Relaxed structures from a DFT study of these cases:
- RuO4 adsorbed on a full inhibitor layer of methanethiol (bound by MeSH → CH3S* + ½ H2; 6.1 per nm²) on bare Cu(111)
- the reaction RuO4 → RuO3* + O* at a full inhibitor layer of methanethiol (bound by MeSH → CH3S* + ½ H2; 6.1 per nm²) on bare Cu(111)
- the reaction [CH2S]H* + RuO4 → [CH2S]ORuO2(OH)* at a full inhibitor layer of methanethiol (bound by MeSH → CH3S* + ½ H2; 6.1 per nm²) on bare Cu(111)
- RuO4 adsorbed on a full inhibitor layer of methanethiol (bound by MeSH → CH3S* + ½ H2; 6.1 per nm²), less one molecule per cell, on bare Cu(111)
- the reaction RuO4 → RuO3* + O* at a full inhibitor layer of methanethiol (bound by MeSH → CH3S* + ½ H2; 6.1 per nm²), less one molecule per cell, on bare Cu(111)

They can include metastable forms and reference structures, such as a clean host or a free molecule. Learned potentials proposed many of the starting structures, and made any amorphous part.

A slab (C8Cu108H24S8), relaxed in r2SCAN+rVV10 with the first 54 atoms held:
148
Lattice="13.0813 0 0 -6.5407 11.3288 0 0 0 25" pbc="T T F"
Cu 2.907 0 6
Cu 7.267 0 6
Cu 11.628 0 6
Cu 0.727 1.259 6
Cu 5.087 1.259 6
Cu 9.448 1.259 6
Cu -1.454 2.518 6
Cu 2.907 2.518 6
Cu 7.267 2.518 6
Cu 0.727 3.776 6
Cu 5.087 3.776 6
Cu 9.448 3.776 6
Cu -1.454 5.035 6
Cu 2.907 5.035 6
Cu 7.267 5.035 6
Cu -3.634 6.294 6
Cu 0.727 6.294 6
Cu 5.087 6.294 6
Cu -1.454 7.553 6
Cu 2.907 7.553 6
Cu 7.267 7.553 6
Cu -3.634 8.811 6
Cu 0.727 8.811 6
Cu 5.087 8.811 6
Cu -5.814 10.07 6
Cu -1.453 10.07 6
Cu 2.907 10.07 6
Cu 1.454 0 8.056
Cu 5.814 0 8.056
Cu 10.174 0 8.056
Cu -0.727 1.259 8.056
Cu 3.634 1.259 8.056
Cu 7.994 1.259 8.056
Cu 1.454 2.518 8.056
Cu 5.814 2.518 8.056
Cu 10.174 2.518 8.056
Cu -0.727 3.776 8.056
Cu 3.634 3.776 8.056
Cu 7.994 3.776 8.056
Cu -2.907 5.035 8.056
Cu 1.454 5.035 8.056
Cu 5.814 5.035 8.056
Cu -0.727 6.294 8.056
Cu 3.634 6.294 8.056
Cu 7.994 6.294 8.056
Cu -2.907 7.553 8.056
Cu 1.454 7.553 8.056
Cu 5.814 7.553 8.056
Cu -5.087 8.811 8.056
Cu -0.727 8.811 8.056
Cu 3.634 8.811 8.056
Cu -2.907 10.07 8.056
Cu 1.454 10.07 8.056
Cu 5.814 10.07 8.056
Cu -0.004 0.008 10.129
Cu 2.173 1.253 10.148
Cu 6.541 1.262 10.097
Cu 10.889 1.262 10.129
Cu -0.007 2.499 10.086
Cu 4.348 2.514 10.083
Cu 8.71 2.501 10.084
Cu 2.175 3.749 10.1
Cu 6.533 3.761 10.149
Cu 10.896 3.758 10.103
Cu -0.019 5.019 10.096
Cu 4.369 5.011 10.102
Cu 8.703 5.042 10.122
Cu -2.18 6.296 10.096
Cu 2.172 6.285 10.061
Cu 6.542 6.281 10.084
Cu 4.368 7.536 10.09
Cu 8.711 7.541 10.139
Cu -0.015 7.555 10.111
Cu -2.194 8.807 10.128
Cu 2.171 8.809 10.107
Cu 6.532 8.8 10.123
Cu -4.36 10.058 10.084
Cu -0.002 10.061 10.088
Cu 4.368 10.06 10.082
Cu -2.2 11.309 10.117
Cu 2.194 11.317 10.117
Cu 7.289 0.032 12.085
Cu 11.627 0.021 12.138
Cu 5.084 1.264 12.076
Cu 0.738 3.777 12.116
Cu 9.435 3.767 12.081
Cu -1.437 4.987 12.123
Cu 2.886 5.046 12.09
Cu 0.746 6.263 12.095
Cu 5.077 6.253 12.125
Cu 2.901 7.489 12.097
Cu 5.055 8.731 12.148
Cu 2.929 10.045 12.145
Cu -5.817 10.074 12.106
Cu 2.874 0.023 12.181
Cu 0.739 1.281 12.208
Cu 9.476 1.277 12.193
Cu 2.906 2.507 12.192
Cu 7.268 2.535 12.2
Cu -1.457 2.551 12.181
Cu 5.097 3.752 12.195
Cu 7.242 5.013 12.185
Cu 9.462 6.266 12.179
Cu -1.431 7.592 12.175
Cu 7.227 7.571 12.17
Cu -3.68 8.784 12.176
Cu 0.783 8.75 12.174
Cu -1.465 10.09 12.155
S -2.114 6.332 13.923
S -0.006 9.98 13.871
S 4.45 10.018 13.919
S 6.944 6.325 14.023
S -3.82 10.069 14.033
S 8.391 1.926 14.071
S -0.294 2.103 14.068
S 3.992 3.139 14.067
H 10.223 3.335 14.844
H -0.136 4.41 14.845
H 4.209 0.867 14.907
H 5.782 1.721 14.916
H 1.458 3.59 14.896
H 8.655 4.207 14.851
H 4.901 7.333 14.873
H 4.859 5.546 15.009
H 7.218 9.129 14.956
H -5.911 10.918 14.958
C 4.713 1.812 15.109
C 9.158 3.264 15.065
C 0.388 3.482 15.076
C 5.472 6.44 15.123
C -5.291 10.04 15.134
H 2.638 9.015 15.179
H 2.577 10.803 15.231
H -3.425 7.775 15.34
C 3.224 9.927 15.286
H -0.246 8.102 15.37
C -2.96 6.8 15.482
C -0.444 9.168 15.455
H -1.502 9.349 15.642
H 9.364 6.054 15.708
H 4.547 2.108 16.146
H 9.014 2.997 16.112
H 0.217 3.209 16.119
H 5.849 6.509 16.144
H 0.169 9.616 16.236
H 3.786 9.92 16.22
H -4.912 10.05 16.156
H -2.209 6.839 16.27

A slab (C8Cu108H24S8), relaxed in r2SCAN+rVV10 with the first 54 atoms held:
148
Lattice="13.0813 0 0 -6.5407 11.3288 0 0 0 25" pbc="T T F"
Cu 2.907 0 6
Cu 7.267 0 6
Cu 11.628 0 6
Cu 0.727 1.259 6
Cu 5.087 1.259 6
Cu 9.448 1.259 6
Cu -1.454 2.518 6
Cu 2.907 2.518 6
Cu 7.267 2.518 6
Cu 0.727 3.776 6
Cu 5.087 3.776 6
Cu 9.448 3.776 6
Cu -1.454 5.035 6
Cu 2.907 5.035 6
Cu 7.267 5.035 6
Cu -3.634 6.294 6
Cu 0.727 6.294 6
Cu 5.087 6.294 6
Cu -1.454 7.553 6
Cu 2.907 7.553 6
Cu 7.267 7.553 6
Cu -3.634 8.811 6
Cu 0.727 8.811 6
Cu 5.087 8.811 6
Cu -5.814 10.07 6
Cu -1.453 10.07 6
Cu 2.907 10.07 6
Cu 1.454 0 8.056
Cu 5.814 0 8.056
Cu 10.174 0 8.056
Cu -0.727 1.259 8.056
Cu 3.634 1.259 8.056
Cu 7.994 1.259 8.056
Cu 1.454 2.518 8.056
Cu 5.814 2.518 8.056
Cu 10.174 2.518 8.056
Cu -0.727 3.776 8.056
Cu 3.634 3.776 8.056
Cu 7.994 3.776 8.056
Cu -2.907 5.035 8.056
Cu 1.454 5.035 8.056
Cu 5.814 5.035 8.056
Cu -0.727 6.294 8.056
Cu 3.634 6.294 8.056
Cu 7.994 6.294 8.056
Cu -2.907 7.553 8.056
Cu 1.454 7.553 8.056
Cu 5.814 7.553 8.056
Cu -5.087 8.811 8.056
Cu -0.727 8.811 8.056
Cu 3.634 8.811 8.056
Cu -2.907 10.07 8.056
Cu 1.454 10.07 8.056
Cu 5.814 10.07 8.056
Cu 2.163 1.243 10.132
Cu 6.546 1.245 10.093
Cu 10.892 1.259 10.12
Cu -0.013 2.497 10.081
Cu 4.357 2.505 10.08
Cu 8.714 2.511 10.083
Cu 2.194 3.768 10.105
Cu -0.007 5.032 10.103
Cu 4.353 5.015 10.082
Cu 8.706 4.994 10.109
Cu -2.187 6.274 10.078
Cu 2.165 6.284 10.128
Cu 6.543 6.274 10.088
Cu -0.003 7.54 10.074
Cu 8.703 7.546 10.09
Cu 4.365 7.551 10.081
Cu -2.193 8.811 10.135
Cu 2.177 8.826 10.08
Cu -4.366 10.05 10.086
Cu -0.015 10.069 10.081
Cu 4.352 10.061 10.108
Cu -2.208 11.298 10.109
Cu 6.543 11.302 10.097
Cu -2.169 3.772 10.157
Cu 6.53 3.765 10.164
Cu 6.529 8.79 10.158
Cu 2.174 11.317 10.161
Cu 0.749 3.767 12.049
Cu 5.062 1.227 12.063
Cu 2.895 2.442 12.149
Cu 5.06 6.292 12.057
Cu 9.458 6.264 12.063
Cu -1.458 7.539 12.085
Cu 2.912 7.591 12.086
Cu 0.73 8.793 12.056
Cu 5.091 11.307 12.096
Cu 0.722 1.243 12.157
Cu 9.44 1.287 12.158
Cu 7.211 2.463 12.165
Cu -1.435 2.56 12.197
Cu 5.076 3.75 12.165
Cu 9.488 3.78 12.171
Cu 7.26 5.009 12.196
Cu -1.463 5.057 12.218
Cu 2.892 5.127 12.171
Cu 0.745 6.345 12.202
Cu 7.271 7.52 12.186
Cu -3.637 8.725 12.175
Cu 5.107 8.787 12.208
Cu -5.779 10.04 12.153
Cu -1.465 10.042 12.197
Cu 2.881 10.085 12.219
Cu -3.659 11.327 12.172
Cu 0.713 11.314 12.185
S 3.562 3.809 13.867
S -0.564 1.498 13.989
S 8.552 2.689 13.966
S -4.107 9.997 13.996
S -0.324 5.684 14.07
S 6.989 6.287 14.062
S 4.01 9.429 14.074
S -0.22 10.457 14.061
H 2.46 7.564 14.518
H -1.784 7.602 14.568
H 9.237 5.587 14.701
H 8.623 0.461 14.948
H 4.536 0.556 14.892
H 6.111 1.411 14.867
C 3.315 8.017 15.027
H 7.074 8.869 15.012
H 6.863 10.635 15.035
C 5.605 0.472 15.092
H 0.623 3.31 15.096
C 8.504 6.286 15.105
C -1.049 7.008 15.116
H -4.164 7.293 15.132
H 10.162 1.333 15.17
C 9.075 1.421 15.193
H 4.099 7.273 15.165
C -5.506 9.822 15.178
H 1.487 1.752 15.251
C 0.514 2.243 15.281
H 5.252 4.706 15.345
C 4.397 4.043 15.485
H -0.247 7.663 15.453
H 4.724 3.068 15.845
H -1.53 6.525 15.966
H 2.994 8.412 15.992
H 5.766 0.201 16.136
H 8.213 5.969 16.107
H 8.735 1.773 16.167
H 0.03 2.074 16.243
H 3.67 4.476 16.172
H -5.074 9.861 16.178

A slab (C8Cu108H24O4RuS8), relaxed in r2SCAN+rVV10 with the first 54 atoms held:
153
Lattice="13.0813 0 0 -6.5407 11.3288 0 0 0 22.5" pbc="T T F"
Cu 2.907 0 6
Cu 7.267 0 6
Cu 11.628 0 6
Cu 0.727 1.259 6
Cu 5.087 1.259 6
Cu 9.448 1.259 6
Cu -1.454 2.518 6
Cu 2.907 2.518 6
Cu 7.267 2.518 6
Cu 0.727 3.776 6
Cu 5.087 3.776 6
Cu 9.448 3.776 6
Cu -1.454 5.035 6
Cu 2.907 5.035 6
Cu 7.267 5.035 6
Cu -3.634 6.294 6
Cu 0.727 6.294 6
Cu 5.087 6.294 6
Cu -1.454 7.553 6
Cu 2.907 7.553 6
Cu 7.267 7.553 6
Cu -3.634 8.811 6
Cu 0.727 8.811 6
Cu 5.087 8.811 6
Cu -5.814 10.07 6
Cu -1.453 10.07 6
Cu 2.907 10.07 6
Cu 1.454 0 8.056
Cu 5.814 0 8.056
Cu 10.174 0 8.056
Cu -0.727 1.259 8.056
Cu 3.634 1.259 8.056
Cu 7.994 1.259 8.056
Cu 1.454 2.518 8.056
Cu 5.814 2.518 8.056
Cu 10.174 2.518 8.056
Cu -0.727 3.776 8.056
Cu 3.634 3.776 8.056
Cu 7.994 3.776 8.056
Cu -2.907 5.035 8.056
Cu 1.454 5.035 8.056
Cu 5.814 5.035 8.056
Cu -0.727 6.294 8.056
Cu 3.634 6.294 8.056
Cu 7.994 6.294 8.056
Cu -2.907 7.553 8.056
Cu 1.454 7.553 8.056
Cu 5.814 7.553 8.056
Cu -5.087 8.811 8.056
Cu -0.727 8.811 8.056
Cu 3.634 8.811 8.056
Cu -2.907 10.07 8.056
Cu 1.454 10.07 8.056
Cu 5.814 10.07 8.056
Cu 8.7 -0.001 10.125
Cu 2.176 1.244 10.111
Cu 6.517 1.24 10.108
Cu 10.895 1.262 10.132
Cu 0.015 2.522 10.104
Cu 4.365 2.497 10.088
Cu 8.716 2.503 10.116
Cu 2.169 3.758 10.127
Cu 6.535 3.768 10.107
Cu 10.9 3.76 10.124
Cu 0.004 5.012 10.11
Cu 4.373 5.039 10.114
Cu 8.703 5.037 10.125
Cu -2.188 6.258 10.084
Cu 2.179 6.282 10.066
Cu -0.026 7.546 10.093
Cu 4.379 7.524 10.091
Cu 8.714 7.545 10.117
Cu -2.196 8.799 10.13
Cu 2.173 8.82 10.101
Cu 6.551 8.803 10.075
Cu -0.004 10.043 10.103
Cu -4.349 10.057 10.073
Cu 4.353 10.07 10.086
Cu -2.196 11.302 10.111
Cu 6.515 11.326 10.108
Cu 6.54 6.258 10.162
Cu 0.726 1.222 12.113
Cu 7.156 2.431 12.109
Cu 2.903 2.482 12.139
Cu 5.074 3.774 12.108
Cu 9.535 3.814 12.127
Cu 2.94 4.998 12.098
Cu 0.683 6.291 12.074
Cu 9.398 6.332 12.149
Cu -1.517 7.514 12.14
Cu 2.932 7.508 12.052
Cu 7.262 7.587 12.138
Cu 5.186 8.825 12.097
Cu -5.798 10.071 12.077
Cu 5.037 1.151 12.171
Cu 9.405 1.284 12.187
Cu -1.422 2.533 12.16
Cu -1.407 5.028 12.159
Cu -3.677 8.803 12.191
Cu 0.721 8.762 12.153
Cu -1.491 10.008 12.163
Cu 2.886 10.124 12.184
Cu -3.688 11.321 12.172
Cu 0.716 11.311 12.155
Cu 5.12 11.295 12.198
Cu 0.797 3.875 12.319
Cu 7.278 4.962 12.269
Cu 5.122 6.251 12.332
O 3.717 8.749 13.208
O 1.203 7.392 13.623
S 8.116 3.396 13.835
O 3.546 5.746 13.801
S 0.038 2.509 13.91
S 4.369 2.479 13.895
S -2.291 6.145 13.948
S -0.158 10.299 13.948
S 10.406 0.499 14.041
S 6.645 6.655 14.051
S -3.966 10.103 14.056
Ru 1.814 5.795 14.363
H 6.78 9.549 14.561
H 4.77 7.978 14.878
H 2.853 9.765 14.886
H -0.641 7.574 15.023
C -5.547 10.208 14.99
H -5.908 11.236 14.977
C -1.671 7.297 15.239
H -2.313 8.178 15.242
H 2.75 1.33 15.259
H -1.291 3.976 15.273
C 5.501 7.308 15.332
C 3.045 10.76 15.282
H 6.201 0.939 15.351
C 3.284 2.274 15.359
C -0.836 3 15.438
H 2.581 3.104 15.406
C -0.692 11.241 15.425
C 7.513 3.84 15.499
H 6.426 3.914 15.462
H -1.779 11.213 15.478
H 11.487 2.241 15.624
H 2.121 11.248 15.584
O 1.152 5.127 15.747
H 7.952 4.797 15.775
H 4.993 6.453 15.772
H -5.327 9.894 16.011
H 6.113 7.814 16.078
H 3.729 10.702 16.13
H 3.923 2.265 16.242
H -0.101 3.054 16.238
H 7.833 3.052 16.179
H -1.735 6.762 16.186
H -0.256 10.738 16.288

A slab (C8Cu108H24O4RuS8), relaxed in r2SCAN+rVV10 with the first 54 atoms held:
153
Lattice="13.0813 0 0 -6.5407 11.3288 0 0 0 22.5" pbc="T T F"
Cu 2.907 0 6
Cu 7.267 0 6
Cu 11.628 0 6
Cu 0.727 1.259 6
Cu 5.087 1.259 6
Cu 9.448 1.259 6
Cu -1.454 2.518 6
Cu 2.907 2.518 6
Cu 7.267 2.518 6
Cu 0.727 3.776 6
Cu 5.087 3.776 6
Cu 9.448 3.776 6
Cu -1.454 5.035 6
Cu 2.907 5.035 6
Cu 7.267 5.035 6
Cu -3.634 6.294 6
Cu 0.727 6.294 6
Cu 5.087 6.294 6
Cu -1.454 7.553 6
Cu 2.907 7.553 6
Cu 7.267 7.553 6
Cu -3.634 8.811 6
Cu 0.727 8.811 6
Cu 5.087 8.811 6
Cu -5.814 10.07 6
Cu -1.453 10.07 6
Cu 2.907 10.07 6
Cu 1.454 0 8.056
Cu 5.814 0 8.056
Cu 10.174 0 8.056
Cu -0.727 1.259 8.056
Cu 3.634 1.259 8.056
Cu 7.994 1.259 8.056
Cu 1.454 2.518 8.056
Cu 5.814 2.518 8.056
Cu 10.174 2.518 8.056
Cu -0.727 3.776 8.056
Cu 3.634 3.776 8.056
Cu 7.994 3.776 8.056
Cu -2.907 5.035 8.056
Cu 1.454 5.035 8.056
Cu 5.814 5.035 8.056
Cu -0.727 6.294 8.056
Cu 3.634 6.294 8.056
Cu 7.994 6.294 8.056
Cu -2.907 7.553 8.056
Cu 1.454 7.553 8.056
Cu 5.814 7.553 8.056
Cu -5.087 8.811 8.056
Cu -0.727 8.811 8.056
Cu 3.634 8.811 8.056
Cu -2.907 10.07 8.056
Cu 1.454 10.07 8.056
Cu 5.814 10.07 8.056
Cu 8.701 0.005 10.123
Cu 2.172 1.246 10.115
Cu 6.53 1.246 10.103
Cu 10.901 1.255 10.13
Cu 0.015 2.515 10.115
Cu 4.347 2.494 10.088
Cu 8.722 2.492 10.104
Cu 2.168 3.775 10.115
Cu 6.54 3.76 10.108
Cu 10.886 3.76 10.125
Cu -0.003 5.013 10.102
Cu 4.389 5.035 10.144
Cu 8.715 5.039 10.102
Cu -2.189 6.262 10.084
Cu 2.18 6.275 10.067
Cu 6.527 6.28 10.146
Cu -0.025 7.549 10.088
Cu 4.38 7.525 10.086
Cu 8.705 7.53 10.106
Cu -2.18 8.81 10.103
Cu 2.169 8.811 10.089
Cu 6.561 8.813 10.111
Cu 0 10.048 10.108
Cu -4.362 10.059 10.08
Cu 4.361 10.069 10.085
Cu -2.192 11.32 10.125
Cu 6.518 11.315 10.137
Cu 2.93 7.498 12.037
Cu 0.729 1.202 12.14
Cu 7.262 2.407 12.125
Cu -1.468 2.542 12.142
Cu 2.846 2.514 12.119
Cu 5.1 3.697 12.139
Cu 9.456 3.769 12.134
Cu -1.441 5.012 12.147
Cu 2.966 4.996 12.118
Cu 7.26 5.026 12.134
Cu 0.671 6.303 12.065
Cu -1.508 7.518 12.13
Cu -3.635 8.779 12.085
Cu 5.17 8.813 12.102
Cu 2.861 10.107 12.132
Cu 5.108 1.197 12.172
Cu 9.432 1.25 12.212
Cu 9.4 6.31 12.17
Cu 7.28 7.563 12.18
Cu 0.716 8.762 12.161
Cu -1.498 10.017 12.167
Cu 7.271 10.055 12.188
Cu -3.629 11.318 12.166
Cu 0.723 11.301 12.163
Cu 5.091 11.29 12.222
Cu 0.797 3.923 12.301
Cu 5.132 6.244 12.42
O 3.672 8.776 13.181
O 1.113 7.396 13.646
S 0.002 2.542 13.823
S 7.983 3.635 13.846
O 3.536 5.892 13.771
S 4.229 2.432 13.899
S -2.255 6.233 13.941
S -4.423 10.234 13.986
S -0.198 10.324 13.959
S 10.445 0.574 14.112
S 6.605 6.784 14.158
Ru 1.795 5.828 14.357
H 2.878 9.811 14.848
H 4.696 8.012 15.006
H 6.162 9.025 14.982
H -0.776 7.727 15.144
H 4.515 4.483 15.153
C 5.766 8.033 15.201
H -2.476 8.297 15.174
H 0.455 0.084 15.305
H 2.027 0.935 15.308
C 4.771 3.441 15.332
C -1.817 7.433 15.264
C 3.015 10.803 15.272
H -1.944 11.299 15.324
H 9.558 2.688 15.384
H 5.852 3.337 15.423
C 8.921 3.574 15.409
C -0.865 11.2 15.424
C -5.005 11.293 15.372
H 6.137 0.855 15.499
C -0.523 2.868 15.534
H 9.52 4.483 15.467
H 2.054 11.257 15.513
H -1.02 3.836 15.554
H 11.877 2.064 15.811
O 1.268 5.081 15.755
H 0.361 2.893 16.165
H 4.262 3.054 16.214
H 8.207 3.528 16.231
H -1.972 6.926 16.216
H 5.984 7.758 16.234
H 3.634 10.746 16.169
H -0.609 10.59 16.29
H -4.733 10.78 16.294
